Relaxed surfaces of Ni5Fe7 (P4/mmm)

Miller indices refer to the conventional cell with roughly a = 2.5 Å, c = 21.7 Å. A slab's termination, or an adsorbate's site, needn't be the most stable one. Unless it was free, the lattice is the bulk crystal's, which may come from another functional.

A (110) slab (42 Fe and 30 Ni atoms, net moment 143.7 μB), relaxed in r2SCAN:
72
Lattice="3.5472 0 0 0 21.54 0 0 0 23.008" pbc="T T F"
Fe 0 10.77 6.945
Fe 1.774 1.672 6.991
Fe 1.774 19.868 6.991
Ni 0 3.492 7.129
Fe 1.774 5.229 7.132
Fe 0 7.389 7.086
Fe 0 14.151 7.086
Fe 1.774 16.311 7.132
Ni 0 18.048 7.129
Ni 0 0 7.166
Ni 1.774 9.072 7.151
Ni 1.774 12.468 7.151
Ni 1.774 3.494 8.829
Fe 0 5.31 8.809
Fe 1.774 7.229 8.807
Fe 1.774 14.311 8.807
Fe 0 16.23 8.809
Ni 1.774 18.046 8.829
Ni 1.774 0 8.863
Fe 0 1.766 8.858
Ni 0 9.044 8.856
Fe 1.774 10.77 8.897
Ni 0 12.496 8.856
Fe 0 19.774 8.858
Ni 0 0 10.624
Fe 1.774 1.777 10.638
Ni 0 3.558 10.613
Fe 1.774 5.301 10.591
Fe 0 7.219 10.599
Ni 1.774 8.967 10.621
Ni 1.774 12.573 10.621
Fe 0 14.321 10.599
Fe 1.774 16.239 10.591
Ni 0 17.981 10.613
Fe 1.774 19.763 10.638
Fe 0 10.77 10.664
Fe 1.774 10.77 12.344
Ni 1.774 0 12.384
Fe 0 1.777 12.37
Ni 1.774 3.558 12.396
Fe 0 5.301 12.417
Fe 1.774 7.219 12.409
Ni 0 8.967 12.387
Ni 0 12.573 12.387
Fe 1.774 14.321 12.409
Fe 0 16.239 12.417
Ni 1.774 17.981 12.396
Fe 0 19.763 12.37
Ni 0 0 14.145
Fe 1.774 1.766 14.15
Fe 0 10.77 14.111
Fe 1.774 19.774 14.15
Ni 0 3.494 14.179
Fe 1.774 5.31 14.199
Fe 0 7.229 14.201
Ni 1.774 9.044 14.152
Ni 1.774 12.496 14.152
Fe 0 14.311 14.201
Fe 1.774 16.23 14.199
Ni 0 18.046 14.179
Ni 1.774 0 15.842
Ni 1.774 3.492 15.879
Fe 0 5.229 15.876
Fe 1.774 7.389 15.922
Ni 0 9.072 15.857
Ni 0 12.468 15.857
Fe 1.774 14.151 15.922
Fe 0 16.311 15.876
Ni 1.774 18.048 15.879
Fe 0 1.672 16.017
Fe 0 19.868 16.017
Fe 1.774 10.77 16.063

A (104) slab (35 Fe and 25 Ni atoms, net moment 119 μB), relaxed in r2SCAN with the first 24 atoms held:
60
Lattice="2.5083 0 0 0 23.762 0 0 0 25.1179" pbc="T T F"
Ni 1.254 10.84 10.449
Fe 1.254 22.72 10.449
Fe 0 8.704 10.838
Ni 0 20.585 10.838
Ni 1.254 6.568 11.227
Fe 1.254 18.449 11.227
Fe 0 4.441 11.619
Ni 0 16.318 11.617
Fe 1.254 2.158 11.94
Fe 1.254 14.19 12.01
Ni 0 0.031 12.332
Fe 0 11.908 12.33
Ni 1.254 9.78 12.723
Fe 1.254 21.661 12.723
Fe 0 7.645 13.112
Ni 0 19.526 13.112
Ni 1.254 5.509 13.5
Fe 1.254 17.39 13.501
Fe 0 3.381 13.893
Ni 0 15.259 13.891
Fe 1.254 1.099 14.213
Fe 1.254 13.131 14.284
Fe 0 10.849 14.604
Ni 0 22.734 14.606
Fe 0 6.475 7.212
Ni 0 18.402 7.159
Fe 1.254 4.302 7.402
Fe 1.254 16.297 7.521
Ni 0 2.21 7.843
Fe 0 14.108 7.757
Fe 1.254 0.107 8.135
Ni 1.254 11.993 8.223
Fe 0 9.858 8.533
Ni 0 21.732 8.574
Ni 1.254 7.723 8.911
Fe 1.254 19.609 8.883
Fe 0 5.512 9.372
Ni 0 17.426 9.359
Fe 1.254 3.217 9.695
Fe 1.254 15.245 9.757
Ni 0 1.06 10.046
Fe 0 12.967 10.076
Ni 1.254 8.734 15.005
Fe 1.254 20.611 14.967
Fe 0 6.576 15.357
Ni 0 18.492 15.4
Ni 1.254 4.405 15.778
Fe 1.254 16.315 15.77
Fe 0 2.24 16.223
Ni 0 14.104 16.208
Fe 1.254 23.736 16.516
Fe 1.254 12.011 16.592
Ni 0 21.599 16.834
Fe 0 9.719 16.895
Ni 1.254 7.593 17.222
Fe 1.254 19.488 17.288
Fe 0 5.468 17.629
Ni 0 17.401 17.621
Fe 1.254 15.282 17.915
Ni 1.254 3.38 17.972
